Relaxed structures from a DFT study of self-trapped holes (a peroxide at charge +2) in amorphous In-Zn oxide (In:Zn = 1:1)

They can include metastable forms and reference structures, such as a clean host or a free molecule. Learned potentials proposed many of the starting structures, and made any amorphous part.

A periodic cell (In36O90Zn36, charge +2), relaxed in r2SCAN:
162
Lattice="12.8149 0 0 0 12.8149 0 0 0 12.8149" pbc="T T T"
O 11.184 11.954 0.426
O 1.133 11.667 0.536
In 5.233 12.66 0.537
O 3.046 9.329 0.64
O 6.474 1.547 0.718
In 9.704 10.45 0.666
Zn 4.911 8.997 0.911
O 8.873 3.634 1.092
Zn 7.639 5.13 1.212
O 5.692 10.774 1.248
In 4.648 5.548 1.276
O 0.658 6.423 1.305
Zn 11.802 1.95 1.379
O 3.872 3.509 1.429
O 11.606 3.871 1.501
O 8.328 6.916 1.475
In 8.347 0.919 1.607
In 10.454 7.186 1.575
O 5.586 7.455 1.801
Zn 2.175 10.554 1.837
Zn 12.633 12.339 1.772
In 2.336 2.057 2.029
O 10.759 9.157 1.953
O 8.743 11.737 2.147
O 4.128 0.88 2.286
O 0.437 1.253 2.429
In 5.541 2.551 2.421
O 6.219 4.602 2.445
O 10.184 1.425 2.506
Zn 1.638 7.362 2.688
Zn 6.986 10.945 2.659
In 12.725 5.016 2.825
In 9.874 3.56 2.942
O 3.366 6.276 2.907
Zn 7.301 7.801 2.859
O 1.091 9.177 2.979
O 10.743 5.896 3.128
O 7.211 1.585 3.327
O 1.579 3.623 3.26
Zn 12.027 9.635 3.39
O 11.964 11.691 3.446
O 2.468 11.582 3.525
Zn 10.184 12.496 3.525
Zn 4.678 7.503 3.609
O 7.591 9.468 3.75
Zn 4.083 12.605 3.983
O 11.566 3.436 4.151
O 5.929 11.782 4.237
Zn 0.341 2.415 4.31
O 0.911 6.173 4.279
O 8.549 4.449 4.384
In 2.833 4.856 4.372
O 4.138 9.092 4.401
Zn 2.379 9.728 4.4
O 4.649 3.674 4.503
In 6.427 4.888 4.474
O 6.406 6.988 4.458
Zn 9.786 6.101 4.742
In 0.687 12.145 4.81
In 7.188 0.478 5.119
O 1.504 1.175 5.058
O 11.174 9.671 5.13
O 9.125 12.329 5.146
In 9.154 9.757 5.205
In 5.737 9.951 5.361
O 4.345 0.835 5.741
O 9.2 7.626 5.728
O 1.221 10.383 5.805
Zn 11.291 3.595 6.047
Zn 5.04 2.661 6.114
O 7.077 2.327 6.199
O 0.331 3.891 6.343
O 2.807 5.684 6.292
In 0.634 5.986 6.384
O 12.02 12.805 6.428
In 8.486 3.895 6.512
O 6.707 5.191 6.542
O 10.253 5.189 6.464
In 7.196 7.34 6.486
O 7.495 9.684 6.475
Zn 2.551 1.085 6.612
Zn 12.414 9.546 6.602
In 9.96 0.249 7.011
O 10.096 2.346 6.997
O 4.609 10.66 7.01
O 12.356 7.606 7.166
O 5.39 8.048 7.202
Zn 2.633 10.466 7.231
Zn 4.945 12.504 7.229
O 6.984 12.692 7.219
Zn 3.672 7.21 7.259
In 10.34 7.003 7.614
O 12.473 0.657 7.691
Zn 0.331 2.549 7.737
O 2.495 8.642 7.831
O 9.677 11.219 7.84
O 2.421 12.339 7.809
O 2.287 2.709 7.857
Zn 7.741 11.047 7.903
O 5.097 3.056 8.025
Zn 2.63 4.65 8.117
Zn 5.607 4.976 8.164
O 8.249 6.83 8.229
In 6.876 1.827 8.406
Zn 5.242 9.473 8.486
O 12.719 10.178 8.46
O 8.244 3.708 8.579
O 1.04 5.786 8.55
O 3.962 5.911 8.764
O 5.001 0.529 8.989
In 1 7.998 9.055
O 10.168 8.602 9.071
In 0.767 12.124 9.077
O 8.869 0.923 9.169
In 10.005 2.706 9.234
In 3.505 1.894 9.312
O 12.09 3.038 9.35
Zn 8.217 8.365 9.406
O 7.125 9.892 9.359
In 10.843 10.519 9.382
O 10.625 5.852 9.462
Zn 12.391 5.093 9.581
In 8.386 5.425 9.87
O 6.234 5.477 9.98
O 4.601 10.169 10.195
O 1.639 0.993 10.252
Zn 4.776 12.12 10.368
O 11.709 12.2 10.41
O 6.713 2.212 10.552
O 3.753 3.391 10.655
In 4.475 6.652 10.709
O 1.391 10.825 10.711
Zn 7.798 0.417 10.757
Zn 5.604 3.841 10.844
O 12.81 7.565 10.813
O 2.626 7.762 10.798
In 10.712 7.577 10.921
O 9.398 3.818 11.05
O 8.549 7.214 11.006
In 0.522 2.552 11.116
In 2.982 9.759 11.44
In 6.525 10.033 11.394
O 0.231 4.632 11.461
O 6.463 12.106 11.486
O 10.837 9.69 11.584
Zn 10.7 0.447 11.774
O 5.676 8.095 11.885
In 12.543 10.837 11.958
O 3.744 12.189 12.013
Zn 2.036 0.171 12.102
In 1.301 6.468 12.125
O 11.627 2.103 12.221
In 7.806 2.882 12.222
O 8.903 0.946 12.309
Zn 3.19 3.58 12.424
In 10.972 4.279 12.393
O 3.393 5.653 12.368
O 6.389 4.536 12.583
O 10.791 6.329 12.599
Zn 7.532 7.614 12.599
O 8.046 9.537 12.716
O 1.883 2.089 12.758

A periodic cell (In36O90Zn36, charge +2), relaxed in HSE06:
162
Lattice="12.8149 0 0 0 12.8149 0 0 0 12.8149" pbc="T T T"
O 11.183 11.945 0.429
O 1.119 11.685 0.532
In 5.264 12.632 0.526
O 3.059 9.363 0.613
O 6.472 1.5 0.702
In 9.689 10.475 0.682
Zn 4.92 9.018 0.903
O 8.703 3.438 1.246
Zn 7.596 5.05 1.225
O 0.723 6.364 1.288
O 5.707 10.78 1.277
Zn 11.766 1.992 1.365
O 3.871 3.523 1.423
In 4.555 5.58 1.359
O 8.287 6.848 1.443
O 11.52 3.917 1.475
In 8.353 0.99 1.629
In 10.383 7.184 1.565
O 5.527 7.46 1.822
Zn 2.163 10.564 1.818
Zn 12.631 12.36 1.78
O 10.731 9.146 1.931
In 2.342 2.08 2.001
O 8.738 11.787 2.138
O 4.111 0.906 2.286
O 0.433 1.295 2.378
In 5.551 2.542 2.35
O 10.205 1.427 2.531
O 6.144 4.609 2.452
Zn 1.597 7.348 2.708
Zn 7.004 10.959 2.689
In 12.699 5.015 2.805
Zn 7.263 7.762 2.829
In 9.862 3.55 2.961
O 3.34 6.293 2.98
O 1.08 9.176 2.962
O 10.736 5.932 3.12
O 1.575 3.631 3.244
O 7.15 1.569 3.336
Zn 12.008 9.643 3.366
O 2.454 11.59 3.528
O 11.97 11.702 3.454
Zn 10.174 12.505 3.538
Zn 4.675 7.513 3.66
O 7.673 9.43 3.658
Zn 4.083 12.619 3.97
O 11.572 3.462 4.13
Zn 0.324 2.382 4.221
O 0.866 6.154 4.275
O 5.932 11.766 4.272
O 8.533 4.431 4.393
In 2.799 4.847 4.399
O 4.129 9.102 4.442
Zn 2.367 9.744 4.375
In 6.413 4.87 4.48
O 6.41 6.964 4.46
O 4.62 3.728 4.567
Zn 9.781 6.07 4.744
In 0.667 12.124 4.842
In 7.184 0.485 5.13
O 1.422 1.162 5.089
In 9.143 9.652 5.139
O 11.15 9.669 5.114
O 9.125 12.422 5.165
In 5.697 9.969 5.411
O 4.317 0.842 5.747
O 9.185 7.59 5.737
O 1.208 10.366 5.802
Zn 11.29 3.598 6.03
Zn 5.042 2.654 6.124
O 7.087 2.322 6.221
O 2.771 5.716 6.29
O 0.307 3.923 6.383
In 0.617 5.994 6.379
O 7.499 9.685 6.413
In 8.482 3.893 6.53
O 6.716 5.185 6.542
O 10.238 5.181 6.468
In 7.186 7.319 6.488
O 12.014 12.803 6.495
Zn 2.524 1.083 6.609
Zn 12.395 9.537 6.599
In 9.953 0.261 7.023
O 10.106 2.356 7.004
O 4.593 10.671 7.044
O 12.336 7.595 7.155
O 5.394 8.063 7.175
Zn 2.61 10.462 7.241
Zn 4.924 12.52 7.239
O 6.961 12.688 7.223
Zn 3.67 7.221 7.278
In 10.333 6.985 7.621
O 12.505 0.65 7.7
Zn 0.338 2.55 7.741
O 2.397 12.331 7.804
O 2.298 2.721 7.861
O 2.493 8.645 7.869
Zn 7.756 11.032 7.863
O 9.675 11.258 7.897
O 5.122 3.047 8.04
Zn 2.626 4.676 8.102
Zn 5.622 4.964 8.178
O 8.253 6.827 8.226
In 6.885 1.811 8.405
O 1.044 5.812 8.543
Zn 5.246 9.473 8.491
O 12.721 10.177 8.462
O 8.269 3.731 8.598
O 3.98 5.915 8.768
O 4.975 0.532 9.003
In 0.986 7.99 9.044
O 10.193 8.601 9.06
In 0.774 12.123 9.089
O 8.885 0.947 9.156
In 10.012 2.719 9.227
In 3.518 1.919 9.308
O 7.124 9.87 9.33
O 12.091 3.046 9.362
Zn 8.25 8.366 9.396
In 10.861 10.519 9.386
O 10.642 5.862 9.469
Zn 12.406 5.09 9.554
In 8.395 5.435 9.881
O 6.246 5.484 9.99
O 1.654 1 10.244
O 4.607 10.155 10.214
Zn 4.789 12.11 10.376
O 11.73 12.2 10.415
O 6.761 2.188 10.531
O 3.79 3.395 10.652
In 4.496 6.634 10.721
O 1.397 10.826 10.724
Zn 7.815 0.408 10.76
Zn 5.65 3.812 10.838
O 0.018 7.554 10.805
O 2.649 7.736 10.819
In 10.738 7.596 10.914
O 8.584 7.215 10.994
In 0.538 2.538 11.102
O 9.453 3.841 11.074
O 0.28 4.629 11.441
In 2.978 9.737 11.418
In 6.55 10.013 11.363
O 6.487 12.068 11.466
O 10.866 9.7 11.558
Zn 10.724 0.455 11.786
O 5.698 8.095 11.878
In 12.545 10.854 11.959
O 3.769 12.225 12.02
Zn 2.056 0.176 12.1
In 1.333 6.478 12.116
O 11.653 2.123 12.208
In 7.874 2.86 12.189
O 8.922 0.941 12.31
In 11.083 4.336 12.322
Zn 3.215 3.59 12.41
O 3.432 5.66 12.385
O 6.493 4.458 12.529
O 10.822 6.363 12.6
Zn 7.548 7.609 12.575
O 1.898 2.107 12.739
O 8.075 9.538 12.686

A periodic cell (In36O90Zn36, charge +1, net moment 1 μB), relaxed in HSE06:
162
Lattice="12.8149 0 0 0 12.8149 0 0 0 12.8149" pbc="T T T"
O 11.163 11.934 0.343
O 1.117 11.621 0.463
O 3.059 9.307 0.551
In 5.227 12.617 0.591
In 9.699 10.461 0.67
O 6.457 1.491 0.751
Zn 4.921 8.997 0.883
O 8.696 3.486 1.264
Zn 7.583 5.077 1.274
In 4.587 5.544 1.34
O 0.698 6.338 1.294
O 5.676 10.757 1.327
Zn 11.761 1.991 1.389
O 3.848 3.504 1.473
O 11.502 3.91 1.485
O 8.284 6.871 1.457
In 10.394 7.15 1.556
Zn 12.603 12.34 1.648
In 8.346 0.957 1.665
O 5.528 7.448 1.828
Zn 2.161 10.496 1.759
O 10.742 9.111 1.889
In 2.314 2.042 2.106
O 8.753 11.755 2.131
O 4.118 0.897 2.308
O 0.399 1.222 2.387
In 5.549 2.532 2.403
O 10.197 1.421 2.549
O 6.145 4.594 2.498
Zn 1.607 7.293 2.71
Zn 7.017 10.96 2.696
In 12.686 4.971 2.844
Zn 7.26 7.779 2.852
In 9.85 3.539 2.989
O 3.353 6.254 2.979
O 1.113 9.126 2.959
O 10.729 5.932 3.135
O 1.524 3.603 3.29
Zn 12.02 9.584 3.333
O 12.003 11.583 3.284
O 7.176 1.565 3.377
O 2.541 11.521 3.425
Zn 10.278 12.498 3.555
Zn 4.67 7.494 3.659
O 7.631 9.438 3.723
Zn 4.096 12.643 4.004
O 11.568 3.474 4.149
O 0.864 6.135 4.29
O 5.965 11.786 4.28
Zn 0.261 2.27 4.356
O 8.53 4.438 4.417
In 2.795 4.809 4.401
Zn 2.394 9.723 4.365
In 6.408 4.862 4.52
O 6.411 6.956 4.475
O 4.146 9.057 4.509
O 4.623 3.703 4.592
In 0.77 12.167 4.574
O 1.765 1.153 4.804
Zn 9.768 6.088 4.755
O 11.163 9.659 5.089
O 9.169 12.325 5.146
In 7.25 0.474 5.183
In 9.15 9.737 5.175
O 11.955 0.566 5.37
In 5.731 9.996 5.399
O 9.184 7.627 5.739
O 1.214 10.467 5.731
O 4.375 0.821 5.777
Zn 5.067 2.628 6.149
Zn 11.272 3.589 6.057
O 7.095 2.329 6.243
O 2.77 5.694 6.293
O 0.292 3.87 6.429
In 0.609 5.955 6.386
Zn 2.518 1.083 6.535
O 10.238 5.197 6.476
In 7.193 7.335 6.492
Zn 12.448 9.538 6.54
O 7.51 9.725 6.466
In 8.485 3.89 6.556
O 6.72 5.193 6.571
In 10.421 0.269 6.807
O 10.074 2.352 7.027
O 4.58 10.658 7.032
O 12.353 7.594 7.14
Zn 2.588 10.489 7.213
O 6.926 12.703 7.246
Zn 3.674 7.225 7.289
O 5.419 8.034 7.259
Zn 4.916 12.505 7.281
In 10.338 7.013 7.606
O 12.374 0.658 7.706
Zn 0.289 2.473 7.803
O 2.274 2.69 7.85
O 2.442 8.642 7.791
O 9.803 11.371 7.769
O 2.398 12.375 7.784
Zn 7.88 11.148 7.854
O 5.124 3.035 8.07
Zn 2.612 4.649 8.09
Zn 5.619 4.957 8.198
O 8.257 6.839 8.232
O 12.713 10.231 8.383
In 6.898 1.794 8.454
Zn 5.323 9.526 8.476
O 8.264 3.724 8.623
O 1.029 5.789 8.551
O 3.963 5.893 8.772
O 4.969 0.528 9.046
In 1.002 7.962 9.034
O 10.184 8.639 9.023
In 0.728 12.194 9.016
O 8.789 0.94 9.314
In 3.507 1.92 9.302
In 9.975 2.646 9.251
O 7.196 9.962 9.333
In 10.863 10.553 9.316
O 12.04 3.055 9.415
Zn 8.244 8.394 9.378
O 10.642 5.902 9.467
Zn 12.379 5.071 9.557
In 8.403 5.442 9.879
O 6.239 5.479 10.016
O 4.634 10.163 10.207
O 1.641 1.01 10.265
Zn 4.777 12.123 10.428
O 11.708 12.217 10.383
O 6.696 2.227 10.605
O 1.39 10.814 10.628
O 3.737 3.378 10.688
In 4.487 6.632 10.722
O 0.025 7.577 10.808
O 2.649 7.735 10.779
Zn 7.746 0.432 10.873
Zn 5.595 3.833 10.88
In 10.736 7.614 10.895
O 8.576 7.239 10.98
In 0.531 2.541 11.137
O 9.411 3.855 11.1
In 2.966 9.749 11.371
In 6.56 10.018 11.356
O 0.266 4.631 11.454
O 10.85 9.701 11.512
O 6.448 12.065 11.554
Zn 10.681 0.469 11.758
O 5.704 8.095 11.871
In 12.542 10.84 11.87
Zn 2.047 0.186 12.108
In 1.326 6.471 12.123
O 3.745 12.197 12.06
O 11.637 2.117 12.225
In 7.828 2.894 12.241
In 11.058 4.323 12.33
O 8.907 0.981 12.374
O 3.412 5.656 12.39
Zn 3.189 3.551 12.463
O 6.396 4.502 12.61
O 10.804 6.357 12.573
Zn 7.554 7.611 12.575
O 8.063 9.54 12.697
O 1.867 2.084 12.806
